Relaxed structures from a DFT study of a Si dangling bond (backed by two Ge and one O) near the interface of HfO2/SiO2 on Si0.75Ge0.25(001) strained to Si

They can include metastable forms and reference structures, such as a clean host or a free molecule. Learned potentials proposed many of the starting structures, and made any amorphous part.

A reaction's end (Ge22H6Hf33NO130Si100, net moment 1 μB), relaxed in r2SCAN:
292
Lattice="10.8885 0 0 0 10.8885 0 1.0626 -0.3853 38.1647" pbc="T T T"
O 8.361 8.028 0.142
Si 4.002 3.671 0.211
Si 9.494 9.198 0.235
Si 1.999 6.985 0.314
Si 7.251 6.875 0.414
Si 4.109 9.32 0.367
Si 7.531 1.751 0.473
Si 9.218 3.465 0.5
Si 0.269 8.068 1.538
Si 5.693 2.676 1.617
Si 3.035 5.345 1.606
Si 8.485 10.844 1.632
Ge 0.159 2.516 1.724
Ge 5.617 8.038 1.666
Ge 8.359 5.276 1.755
Ge 3.009 10.782 1.847
Ge 1.572 4.034 2.983
Si 9.842 6.698 2.985
Ge 7.034 9.495 2.994
Si 4.413 1.306 3.071
Si 6.941 3.992 3.143
Si 4.331 6.642 3.095
Si 1.544 9.387 3.067
Si 9.779 1.158 3.17
Ge 2.972 2.646 4.412
Si 8.379 2.605 4.429
Si 0.231 5.368 4.425
Si 2.942 8.038 4.411
Ge 8.436 8.061 4.376
Si 5.667 5.36 4.528
Si 0.267 10.734 4.51
Si 5.693 10.811 4.456
Si 1.611 1.264 5.827
Si 7.048 1.259 5.805
Si 4.294 4.008 5.832
Si 9.757 3.988 5.789
Si 1.596 6.698 5.782
Si 7.059 6.729 5.833
Si 4.311 9.426 5.791
Si 9.766 9.41 5.817
Si 2.989 -0.069 7.181
Si 0.237 2.635 7.18
Ge 5.652 2.609 7.169
Ge 2.941 5.369 7.212
Si 8.431 5.37 7.179
Ge 0.215 8.023 7.183
Si 5.687 8.091 7.192
Ge 8.409 10.787 7.193
Si 4.318 1.267 8.6
Si 9.779 1.277 8.565
Si 1.567 3.998 8.581
Ge 7.027 4.023 8.56
Si 4.346 6.726 8.577
Si 9.744 6.695 8.614
Si 7.034 9.437 8.59
Ge 1.594 9.458 8.556
Si 11.076 -0.099 9.936
Si 2.977 2.689 9.925
Si 5.715 -0.065 9.954
Ge 8.387 2.609 9.971
Si 5.663 5.372 9.967
Si 11.118 5.352 9.97
Ge 2.99 8.085 9.979
Si 8.39 8.086 9.964
Si 1.586 1.296 11.161
Si 9.725 4.023 11.307
Si 1.584 6.718 11.343
Si 7.012 6.737 11.309
Si 4.395 9.477 11.309
Si 7.025 1.255 11.414
Si 4.336 4.02 11.376
Si 9.723 9.452 11.372
Ge 2.991 0.019 12.543
Ge 11.08 2.567 12.56
Si 3.002 5.448 12.715
Ge 8.36 5.388 12.716
Si 11.124 8.094 12.702
Si 8.362 -0.11 12.813
Si 5.688 2.645 12.785
Ge 5.705 8.107 12.759
Ge 1.582 3.989 13.891
Si 1.665 9.514 13.903
Si 9.786 1.239 14.085
Si 4.315 1.252 14.108
Si 9.767 6.768 14.096
Si 7.002 4.025 14.183
Si 4.252 6.839 14.195
Ge 7.051 9.442 14.357
Si 2.66 2.431 15.245
Si 10.946 5.133 15.246
Si 0.565 0.104 15.317
Si 8.733 2.896 15.337
Si 3.277 8.694 15.383
Si 5.08 10.335 15.427
Si 5.854 5.693 15.454
Si 8.27 7.761 15.63
O 1.592 1.302 15.759
O 9.846 4.022 15.815
O 7.088 6.67 15.905
H 0.835 5.74 16.346
O 3.073 3.257 16.581
O 8.193 2.133 16.68
O 11.204 10.179 16.725
H 5.331 -0.133 16.836
O 5.096 5.373 16.863
O 2.498 8.59 16.859
O 8.916 8.035 17.119
Si 1.291 9.304 17.704
O 6.499 3.55 18.022
Si 2.603 3.334 18.126
O 10.032 5.863 18.146
Si 7.865 2.691 18.163
O 1.079 3.932 18.245
Si 5.316 4.625 18.269
Si 9.795 7.452 18.361
O 11.235 8.189 18.398
O 2.691 1.852 18.736
O 9.238 3.424 18.668
O 3.839 4.17 18.797
Si 10.512 4.452 18.808
O 1.96 10.217 18.862
O 7.415 1.496 19.126
O 5.941 5.564 19.433
Si 2.059 0.723 19.686
O 9.004 7.707 19.782
O 0.558 1.259 20.033
O 6.649 10.068 20.137
Si 7.516 0.541 20.409
O 10.731 4.728 20.376
O 9.114 0.259 20.581
O 2.914 0.56 21.042
Si 6.373 5.195 20.951
Si 10.375 1.035 21.197
O 7.819 4.543 21.227
Si 9.193 7.993 21.37
Hf 5.979 8.806 21.473
O 5.27 4.165 21.584
O 6.366 6.671 21.645
O 10.357 8.967 21.718
O 7.068 1.21 21.801
O 3.236 5.769 21.807
O 10.016 2.423 22.036
Hf 9.704 4.47 21.974
O 4.119 8.246 22.004
O 9.323 6.589 22.234
O 7.851 8.572 22.194
O 2.836 3.151 22.309
Si 3.872 4.376 22.335
O 1.526 7.703 22.3
O 11.025 0.291 22.485
Si 2.994 7.199 22.508
O 5.371 10.294 22.728
Hf 3.133 1.048 22.944
O 11.274 4.828 23.286
Hf 0.675 9.25 23.265
O 2.565 9.965 23.443
Hf 7.569 6.655 23.469
Hf 6.561 0.865 23.687
O 4.892 1.982 23.725
O 1.57 1.831 23.878
O 3.821 4.614 23.993
O 6.449 5.033 23.955
Hf 10.415 1.557 24.099
O 8.39 2.005 24.147
O 8.841 4.885 24.094
O 3.332 7.228 24.184
O 5.86 7.645 24.156
Hf 1.824 3.847 24.314
Hf 4.418 9.215 24.273
O 11.443 7.857 24.805
Hf 10.412 6.062 24.864
O 8.709 7.486 24.916
O 10.61 10.621 24.876
O 6.193 10.171 25.047
Hf 7.483 3.632 25.144
Hf 5.017 5.952 25.113
O 3.693 0.369 25.193
O 10.979 3.094 25.395
O 1.359 5.507 25.602
O 6.563 1.7 25.691
Hf 4.523 2.235 25.856
O 2.697 3.038 26.043
O 5.569 4.045 26.066
Hf 2.133 7.345 26.151
O 3.693 8.801 26.173
O 6.669 6.32 26.447
O 3.74 6.054 26.643
O 9.769 6.039 26.734
O 8.572 9.809 26.659
Hf 6.791 -0.205 26.91
Hf 8.275 7.629 26.911
Hf 10.495 10.447 26.929
O 1.428 0.804 26.981
O 7.976 3.804 27.033
O 1.264 9.155 27.008
Hf 2.995 10.508 27.038
O 9.898 1.483 27.176
Hf 0.919 2.747 27.296
O 4.667 0.93 27.489
O 6.468 8.855 27.705
Hf 6.488 4.965 28.015
O 9.96 7.999 28.138
O 1.919 6.936 28.209
O 7.244 1.179 28.335
O 10.373 3.958 28.317
Hf 8.857 2.548 28.506
O 2.219 3.833 28.457
O 4.879 3.718 28.58
Hf 3.361 5.508 28.627
O 8.004 6.226 28.658
Hf 9.939 5.906 28.87
O 5.201 6.433 28.984
O 2.752 9.763 29.007
O 10.597 10.375 29.013
Hf 0.817 8.558 29.117
Hf 5.573 1.934 29.332
O 0.907 1.909 29.463
O 7.271 3.523 29.525
Hf 5.731 8.37 29.532
O 5.385 10.529 29.797
O 3.709 1.558 30.03
O 11.04 6.996 30.25
Hf 2.33 3.012 30.333
O 9.266 1.952 30.404
O 2.894 5.153 30.519
O 7.35 8.228 30.503
Hf 10.876 0.545 30.707
Hf 3.585 10.412 30.659
O 9.494 4.765 30.788
O 4.373 8.525 31.044
O 0.897 9.416 31.027
O 5.811 2.59 31.358
Hf 7.889 3.312 31.52
O 1.922 0.919 31.719
O 0.994 3.754 31.743
Si 10.523 4.593 32.009
Si 7.672 8.449 32.07
O 3.447 3.425 32.234
O 7.042 5.005 32.205
O 9.134 7.896 32.35
Hf 11.126 7.939 32.287
O 9.851 0.133 32.389
O 2.347 7.274 32.404
O 7.424 10.002 32.419
Si 4.801 2.662 32.64
Hf 2.46 5.244 32.58
O 7.765 1.747 32.725
O 11.187 5.87 32.732
O 6.459 7.654 32.897
O 3.16 9.899 32.855
Si 8.375 0.293 33.021
O 4.245 1.165 32.992
Si 2.719 0.548 33.115
O 9.623 3.694 33.069
O 4.676 6.006 33.067
Hf 4.003 8.012 33.12
Si 6.323 6.002 33.219
O 5.459 3.369 33.96
O 11.146 8.751 34.1
O 1.883 0.912 34.413
O 2.415 5.231 34.543
O 8.252 0.111 34.648
Si 9.898 3.547 34.721
O 7.097 5.911 34.657
O 11.459 3.092 34.907
O 3.351 7.649 34.968
O 8.763 2.579 35.307
O 9.57 5.003 35.301
Si 1.885 2.216 35.398
O 3.475 2.64 35.357
O 9.181 7.539 35.419
Si 5.103 2.833 35.478
Si 10.71 8.15 35.527
Si 7.813 1.302 35.645
O 6.187 1.591 35.608
Si 8.418 6.116 35.591
Si 2.393 6.468 35.583
O 11.756 6.959 35.852
O 5.405 3.738 36.802
O 10.805 9.184 36.808
H 6.793 9.383 36.829
H 5.694 -0.262 36.935
O 1.605 1.831 36.917
O 2.815 5.876 37.039
O 8.171 0.838 37.139
O 7.863 5.942 37.107
N 5.894 9.67 37.184
H 10.641 3.577 37.32
H 2.725 -0.15 37.684
Si 2.555 1.248 38.147
O 3.992 2.053 38.134
O 4.035 7.85 38.088

A reaction's end (Ge22H6Hf33NO130Si100, net moment 1 μB), relaxed in r2SCAN:
292
Lattice="10.8885 0 0 0 10.8885 0 1.0626 -0.3853 38.1647" pbc="T T T"
O 2.86 2.753 0.042
O 8.294 8.154 0.1
Si 4.055 3.863 0.238
Si 9.484 9.269 0.215
Si 1.599 1.762 0.332
Si 2.009 7.053 0.321
Si 7.232 6.968 0.422
Si 7.51 1.804 0.518
Si 9.146 3.541 0.502
Si 4.056 9.311 0.522
Si 0.253 8.135 1.497
Ge 2.816 0.093 1.581
Si 8.535 0.054 1.63
Si 5.687 2.785 1.605
Si 3.079 5.5 1.647
Ge 8.321 5.374 1.733
Ge 5.65 8.118 1.732
Ge 0.077 2.741 1.776
Si 4.319 1.393 2.955
Ge 1.566 4.205 3.007
Si 9.822 6.782 2.962
Si 1.521 9.507 2.984
Ge 7.062 9.627 3.005
Si 6.921 4.089 3.138
Si 9.773 1.285 3.183
Si 4.325 6.773 3.158
Si 5.625 0.044 4.381
Ge 2.944 2.737 4.364
Si 8.35 2.706 4.396
Si 0.206 5.503 4.436
Ge 8.432 8.149 4.357
Si 2.914 8.195 4.367
Si 0.272 -0.045 4.464
Si 5.665 5.463 4.524
Si 6.992 1.374 5.749
Si 1.599 1.365 5.802
Si 4.272 4.099 5.793
Si 9.731 4.084 5.768
Si 7.052 6.83 5.824
Si 1.571 6.85 5.755
Si 4.289 9.544 5.764
Si 9.764 9.517 5.777
Ge 8.369 0.002 7.125
Si 0.214 2.728 7.145
Ge 5.624 2.711 7.144
Si 2.975 0.042 7.159
Ge 2.916 5.48 7.154
Si 8.419 5.47 7.16
Ge 11.081 8.143 7.172
Si 5.665 8.191 7.155
Si 9.744 1.369 8.517
Si 1.547 4.102 8.536
Ge 7.007 4.121 8.534
Si 4.324 6.819 8.538
Si 7.016 9.536 8.55
Ge 1.58 9.567 8.539
Si 4.301 1.367 8.581
Si 9.729 6.795 8.592
Si 5.699 0.026 9.925
Si 11.043 0.002 9.902
Ge 8.366 2.699 9.94
Si 2.953 2.791 9.889
Si 11.102 5.445 9.94
Si 5.638 5.469 9.937
Si 8.366 8.182 9.932
Ge 2.972 8.173 9.95
Si 1.558 1.395 11.126
Si 4.313 4.112 11.348
Si 9.709 4.112 11.278
Si 1.567 6.804 11.32
Si 6.99 6.83 11.281
Si 9.7 9.542 11.344
Si 4.381 9.561 11.283
Si 7.008 1.342 11.389
Ge 2.963 0.105 12.502
Ge 11.061 2.657 12.541
Si 2.98 5.53 12.698
Ge 8.339 5.474 12.686
Ge 5.686 8.187 12.745
Si 11.099 8.178 12.674
Si 8.341 -0.026 12.792
Si 5.664 2.729 12.754
Ge 1.566 4.07 13.884
Si 1.648 9.593 13.87
Si 4.29 1.329 14.073
Si 9.771 1.317 14.063
Si 9.746 6.847 14.075
Si 6.987 4.101 14.153
Si 4.239 6.907 14.183
Ge 7.037 9.522 14.346
Si 2.642 2.497 15.228
Si 10.919 5.208 15.231
Si 0.547 0.173 15.295
Si 8.712 2.968 15.317
Si 3.258 8.765 15.35
Si 5.843 5.754 15.443
Si 5.055 10.414 15.397
Si 8.253 7.83 15.623
O 1.572 1.369 15.747
O 9.818 4.099 15.806
O 7.064 6.746 15.892
H 0.796 5.818 16.34
O 3.068 3.296 16.58
O 8.168 2.197 16.657
O 11.185 10.241 16.704
H 5.292 -0.044 16.807
O 2.472 8.643 16.824
O 5.122 5.396 16.867
O 8.896 8.07 17.125
Si 1.271 9.357 17.673
Si 2.592 3.375 18.12
O 6.468 3.536 18.072
Si 7.858 2.709 18.158
O 1.066 3.968 18.237
O 10.03 5.904 18.169
Si 5.31 4.646 18.274
Si 9.784 7.494 18.36
O 11.216 8.247 18.384
O 9.223 3.46 18.66
O 2.68 1.9 18.753
O 3.822 4.218 18.795
Si 10.5 4.481 18.806
O 1.955 10.259 18.835
O 7.464 1.483 19.114
O 5.94 5.574 19.45
Si 2.056 0.75 19.678
O 9.003 7.734 19.796
O 11.441 1.268 20.046
O 6.658 10.066 20.143
Si 7.525 0.541 20.409
O 10.723 4.723 20.382
O 9.116 0.243 20.62
O 2.912 0.562 21.035
Si 6.374 5.18 20.96
Si 10.384 1.024 21.216
O 7.82 4.526 21.243
Si 9.188 7.982 21.389
Hf 5.989 8.789 21.463
O 5.272 4.147 21.594
O 6.366 6.649 21.674
O 7.056 1.214 21.796
O 3.24 5.749 21.827
O 10.35 8.948 21.764
Hf 9.708 4.456 21.983
O 10.023 2.408 22.064
O 4.139 8.223 22.059
O 9.314 6.571 22.244
O 7.842 8.558 22.214
O 2.836 3.134 22.325
Si 3.877 4.355 22.35
O 1.538 7.689 22.317
O 11.048 0.276 22.497
Si 3.002 7.175 22.536
O 5.389 10.263 22.732
Hf 3.129 1.025 22.94
O 11.279 4.807 23.308
Hf 0.684 9.227 23.29
Hf 7.567 6.622 23.489
O 2.577 9.947 23.453
Hf 6.565 0.844 23.683
O 4.886 1.944 23.737
O 1.58 1.809 23.901
O 3.83 4.586 24.01
O 6.456 4.994 23.985
Hf 10.424 1.534 24.113
O 8.847 4.854 24.115
O 8.396 1.972 24.165
O 3.332 7.193 24.212
O 5.868 7.6 24.209
Hf 1.834 3.822 24.333
Hf 4.431 9.181 24.282
O 11.449 7.821 24.826
Hf 10.416 6.024 24.891
O 8.714 7.442 24.947
O 10.623 10.597 24.895
O 6.208 10.14 25.047
Hf 5.025 5.911 25.147
O 3.702 0.329 25.224
Hf 7.493 3.596 25.174
O 10.984 3.065 25.42
O 1.364 5.471 25.63
O 6.566 1.663 25.701
Hf 4.526 2.19 25.873
O 2.702 3.005 26.063
O 5.575 4.001 26.098
Hf 2.143 7.308 26.172
O 3.701 8.763 26.189
O 6.685 6.264 26.489
O 3.745 6.011 26.673
O 8.591 9.76 26.681
O 9.773 5.986 26.769
Hf 6.81 -0.249 26.907
Hf 8.285 7.576 26.938
Hf 10.51 10.413 26.948
O 1.442 0.768 27.015
O 1.267 9.112 27.031
O 7.982 3.746 27.07
Hf 3.008 10.466 27.06
O 9.91 1.444 27.197
Hf 0.923 2.708 27.313
O 4.676 0.888 27.514
O 6.478 8.813 27.711
Hf 6.495 4.907 28.052
O 1.928 6.893 28.235
O 9.959 7.935 28.181
O 7.25 1.126 28.348
O 10.374 3.904 28.366
Hf 8.862 2.485 28.539
O 2.223 3.778 28.484
O 4.888 3.666 28.623
Hf 3.363 5.46 28.656
O 8.008 6.163 28.713
Hf 9.94 5.846 28.908
O 5.208 6.382 29.01
O 2.752 9.713 29.028
O 10.602 10.324 29.036
Hf 0.816 8.502 29.139
Hf 5.582 1.874 29.359
O 0.901 1.857 29.518
Hf 5.751 8.322 29.537
O 7.282 3.458 29.566
O 5.394 10.478 29.82
O 3.713 1.501 30.056
O 11.047 6.926 30.277
O 9.251 1.863 30.439
Hf 2.337 2.957 30.363
O 2.885 5.099 30.546
O 7.364 8.21 30.525
Hf 10.878 0.478 30.747
Hf 3.59 10.358 30.673
O 9.52 4.645 30.908
O 4.382 8.458 31.035
O 0.895 9.35 31.051
O 5.836 2.493 31.401
Hf 7.91 3.231 31.554
O 1.933 0.844 31.76
O 1.035 3.671 31.824
Si 10.555 4.486 32.128
Si 7.691 8.402 32.094
O 3.484 3.366 32.237
O 7.065 4.922 32.234
Hf 11.14 7.856 32.301
O 9.861 0.088 32.449
O 2.366 7.196 32.414
O 9.147 7.834 32.364
O 7.441 9.946 32.484
Hf 2.487 5.165 32.62
Si 4.819 2.591 32.678
O 7.787 1.703 32.809
O 11.213 5.799 32.791
O 6.478 7.589 32.911
O 3.204 9.828 32.857
Si 8.388 0.242 33.089
Si 2.735 0.466 33.147
O 4.25 1.106 33.051
O 4.712 5.932 33.088
Hf 4.032 7.931 33.085
O 9.738 3.575 33.236
Si 6.359 5.931 33.243
O 5.434 3.311 34.008
O 11.175 8.721 34.086
O 1.913 0.77 34.466
O 2.45 5.199 34.581
O 8.225 0.055 34.719
O 7.169 5.848 34.66
Si 9.968 3.43 34.896
O 3.431 7.62 34.973
O 11.496 2.878 35.214
O 8.78 2.496 35.448
O 9.616 4.907 35.437
O 9.246 7.467 35.397
O 3.469 2.543 35.472
Si 5.093 2.804 35.538
Si 10.752 8.135 35.523
Si 1.942 1.952 35.589
Si 8.473 6.058 35.624
Si 2.448 6.454 35.599
Si 7.785 1.247 35.723
O 6.157 1.54 35.668
O 11.821 6.971 35.859
H 5.366 10.028 36.491
H 6.392 8.744 36.612
O 5.448 3.79 36.783
O 10.815 9.202 36.773
O 1.862 1.249 37.043
O 2.86 5.889 37.066
O 7.834 6.015 37.116
N 6 9.537 37.121
O 8.045 0.726 37.233
H 6.777 10.191 37.32
H 10.708 3.608 37.352
O 4.073 7.897 37.994

A reaction's end (Ge22H6Hf33NO130Si100, net moment 1 μB), relaxed in r2SCAN:
292
Lattice="10.8885 0 0 0 10.8885 0 1.0626 -0.3853 38.1647" pbc="T T T"
O 2.854 2.746 0.029
O 8.288 8.155 0.08
Si 4.05 3.856 0.231
Si 9.477 9.27 0.206
Si 1.587 1.764 0.324
Si 1.976 7.028 0.333
Si 7.228 6.967 0.403
Si 7.502 1.795 0.506
Si 9.134 3.542 0.493
Si 4.027 9.326 0.482
Si 0.229 8.125 1.5
Ge 2.8 0.095 1.574
Si 8.529 0.052 1.625
Si 5.679 2.777 1.596
Si 3.069 5.485 1.646
Ge 8.308 5.374 1.726
Ge 5.639 8.135 1.685
Ge 0.066 2.747 1.766
Si 4.309 1.39 2.947
Ge 1.557 4.198 3.007
Si 9.804 6.778 2.963
Si 1.509 9.502 2.975
Ge 7.049 9.623 2.989
Si 6.909 4.087 3.129
Si 4.321 6.784 3.131
Si 9.769 1.284 3.174
Ge 8.414 8.146 4.35
Si 5.615 0.041 4.369
Ge 2.935 2.73 4.359
Si 8.343 2.705 4.386
Si 0.197 5.5 4.43
Si 2.908 8.193 4.355
Si 5.653 5.47 4.505
Si 0.265 10.84 4.455
Si 6.983 1.372 5.736
Si 1.565 6.849 5.744
Si 1.591 1.359 5.796
Si 4.264 4.103 5.778
Si 9.723 4.081 5.76
Si 7.04 6.827 5.817
Si 4.282 9.542 5.754
Si 9.752 9.515 5.765
Ge 8.359 0.001 7.114
Si 0.206 2.725 7.136
Ge 5.616 2.712 7.128
Ge 2.908 5.479 7.144
Si 5.655 8.189 7.146
Si 2.968 0.038 7.15
Si 8.41 5.467 7.15
Ge 11.073 8.143 7.159
Si 9.736 1.366 8.507
Si 1.54 4.1 8.525
Ge 6.999 4.118 8.524
Si 4.316 6.817 8.528
Si 7.008 9.533 8.539
Ge 1.572 9.563 8.529
Si 4.294 1.367 8.569
Si 9.723 6.793 8.581
Si 5.692 0.025 9.913
Si 11.035 -0.001 9.892
Ge 8.359 2.695 9.93
Si 2.946 2.789 9.878
Si 11.095 5.443 9.929
Si 5.63 5.466 9.925
Ge 2.964 8.169 9.94
Si 8.359 8.18 9.92
Si 1.551 1.393 11.114
Si 4.306 4.109 11.337
Si 9.702 4.109 11.267
Si 1.56 6.8 11.31
Si 6.983 6.827 11.269
Si 9.693 9.54 11.333
Si 4.374 9.558 11.27
Si 7.001 1.339 11.378
Ge 2.957 0.102 12.49
Ge 11.055 2.655 12.53
Si 5.658 2.726 12.742
Si 2.974 5.527 12.687
Ge 8.333 5.472 12.674
Ge 5.681 8.185 12.733
Si 11.093 8.175 12.663
Si 8.335 -0.028 12.781
Ge 1.56 4.067 13.873
Si 1.642 9.591 13.859
Si 4.285 1.326 14.06
Si 9.766 1.315 14.052
Si 6.982 4.098 14.14
Si 9.74 6.844 14.064
Si 4.234 6.903 14.172
Ge 7.032 9.519 14.335
Si 2.637 2.495 15.217
Si 10.914 5.206 15.219
Si 0.543 0.171 15.285
Si 8.707 2.966 15.305
Si 3.254 8.763 15.337
Si 5.839 5.75 15.433
Si 5.049 10.411 15.386
Si 8.248 7.827 15.613
O 1.568 1.367 15.737
O 9.813 4.097 15.795
O 7.059 6.743 15.882
H 0.79 5.816 16.329
O 8.164 2.197 16.646
O 3.066 3.293 16.569
O 11.181 10.239 16.694
H 5.285 -0.046 16.795
O 2.468 8.64 16.812
O 5.123 5.389 16.858
O 8.892 8.066 17.116
Si 1.268 9.354 17.662
Si 7.858 2.704 18.148
Si 2.591 3.372 18.109
O 6.466 3.529 18.071
O 1.065 3.964 18.226
O 10.028 5.9 18.161
Si 5.31 4.641 18.266
Si 9.782 7.491 18.35
O 11.214 8.244 18.373
O 9.223 3.456 18.65
O 2.68 1.896 18.741
O 3.821 4.214 18.786
Si 10.5 4.477 18.795
O 1.953 10.255 18.825
O 7.47 1.475 19.102
O 5.94 5.571 19.441
Si 2.056 0.746 19.666
O 9.004 7.731 19.788
O 11.441 1.264 20.037
O 6.661 10.061 20.134
Si 7.528 0.537 20.4
O 10.724 4.717 20.372
O 9.118 0.237 20.618
O 2.913 0.559 21.023
Si 6.378 5.175 20.95
Si 10.387 1.019 21.209
O 7.823 4.522 21.234
Si 9.191 7.978 21.381
Hf 5.993 8.783 21.453
O 5.277 4.142 21.585
O 6.37 6.644 21.665
O 7.056 1.212 21.785
O 3.245 5.744 21.82
O 10.354 8.943 21.759
Hf 9.712 4.451 21.973
O 10.027 2.403 22.056
O 4.144 8.217 22.053
O 9.317 6.566 22.235
O 7.845 8.553 22.206
O 2.84 3.13 22.316
Si 3.882 4.349 22.341
O 1.543 7.684 22.309
O 11.055 0.272 22.488
Si 3.006 7.169 22.529
O 5.394 10.258 22.722
Hf 3.132 1.02 22.927
O 11.284 4.802 23.299
Hf 0.689 9.223 23.282
O 2.583 9.943 23.445
Hf 7.571 6.616 23.48
Hf 6.569 0.839 23.671
O 4.888 1.938 23.728
O 1.586 1.804 23.893
O 3.835 4.58 24.002
O 6.46 4.988 23.977
Hf 10.429 1.529 24.104
O 8.851 4.849 24.106
O 8.401 1.966 24.156
O 3.337 7.187 24.205
O 5.873 7.594 24.202
Hf 1.838 3.817 24.324
Hf 4.436 9.176 24.273
O 11.454 7.816 24.818
Hf 10.422 6.02 24.881
O 8.72 7.437 24.937
O 10.63 10.592 24.887
O 6.214 10.135 25.036
Hf 5.03 5.905 25.139
O 3.708 0.322 25.217
Hf 7.498 3.591 25.165
O 10.99 3.059 25.411
O 1.369 5.466 25.621
O 6.57 1.658 25.69
Hf 4.53 2.184 25.863
O 2.707 3.001 26.055
O 5.581 3.995 26.09
Hf 2.148 7.303 26.164
O 3.707 8.758 26.181
O 6.691 6.259 26.48
O 3.75 6.006 26.666
O 8.599 9.755 26.672
O 9.78 5.982 26.76
Hf 6.818 -0.253 26.895
Hf 8.292 7.57 26.928
Hf 10.518 10.408 26.94
O 1.449 0.763 27.008
O 1.273 9.107 27.024
O 7.988 3.741 27.061
Hf 3.015 10.461 27.052
O 9.917 1.439 27.188
Hf 0.931 2.703 27.304
O 4.682 0.885 27.506
O 6.483 8.81 27.7
Hf 6.501 4.902 28.043
O 1.934 6.888 28.227
O 9.966 7.929 28.173
O 7.256 1.121 28.338
O 10.381 3.899 28.355
Hf 8.868 2.481 28.529
O 2.229 3.776 28.478
O 4.893 3.664 28.617
Hf 3.371 5.456 28.649
O 8.015 6.157 28.703
Hf 9.947 5.84 28.9
O 5.215 6.38 29.001
O 2.76 9.708 29.021
O 10.609 10.32 29.029
Hf 0.822 8.496 29.131
Hf 5.589 1.87 29.35
O 0.91 1.852 29.511
Hf 5.76 8.319 29.525
O 7.288 3.452 29.556
O 5.401 10.473 29.812
O 3.72 1.495 30.048
O 11.056 6.92 30.27
O 9.26 1.859 30.429
Hf 2.345 2.953 30.355
O 2.895 5.097 30.541
O 7.374 8.206 30.511
Hf 10.885 0.473 30.739
Hf 3.597 10.354 30.666
O 9.53 4.643 30.893
O 4.391 8.451 31.026
O 0.901 9.343 31.043
O 5.841 2.489 31.392
Hf 7.918 3.224 31.544
O 1.941 0.834 31.752
O 1.043 3.665 31.815
Si 10.563 4.482 32.114
Si 7.699 8.396 32.08
O 3.491 3.359 32.234
O 7.074 4.916 32.22
Hf 11.147 7.85 32.294
O 9.867 0.085 32.441
O 2.375 7.191 32.42
O 9.154 7.826 32.353
O 7.448 9.94 32.472
Hf 2.495 5.157 32.615
Si 4.826 2.581 32.67
O 7.79 1.695 32.795
O 11.222 5.791 32.782
O 6.485 7.583 32.895
O 3.212 9.817 32.85
O 4.257 1.096 33.04
Si 8.393 0.236 33.08
Si 2.742 0.455 33.139
O 4.723 5.923 33.074
Hf 4.05 7.923 33.065
O 9.739 3.568 33.216
Si 6.371 5.926 33.229
O 5.445 3.293 34.004
O 11.178 8.73 34.072
O 1.918 0.758 34.458
O 2.477 5.212 34.574
O 7.183 5.847 34.644
O 8.224 0.048 34.709
Si 9.968 3.422 34.877
O 3.489 7.624 34.986
O 11.496 2.869 35.194
O 8.77 2.495 35.421
O 9.63 4.902 35.414
O 9.266 7.46 35.388
O 3.469 2.534 35.46
Si 5.093 2.791 35.533
Si 10.766 8.141 35.512
Si 1.941 1.943 35.578
Si 8.488 6.053 35.609
Si 2.479 6.463 35.597
Si 7.792 1.236 35.721
O 6.152 1.519 35.677
O 11.855 6.994 35.84
H 5.221 8.952 36.266
H 5.669 10.487 36.733
O 5.447 3.78 36.775
O 10.819 9.204 36.765
H 6.764 9.273 36.8
N 5.776 9.49 36.939
O 1.855 1.246 37.033
O 2.86 5.879 37.064
O 7.85 5.994 37.099
O 8.066 0.728 37.221
H 10.697 3.604 37.34
O 4.02 7.891 38.027
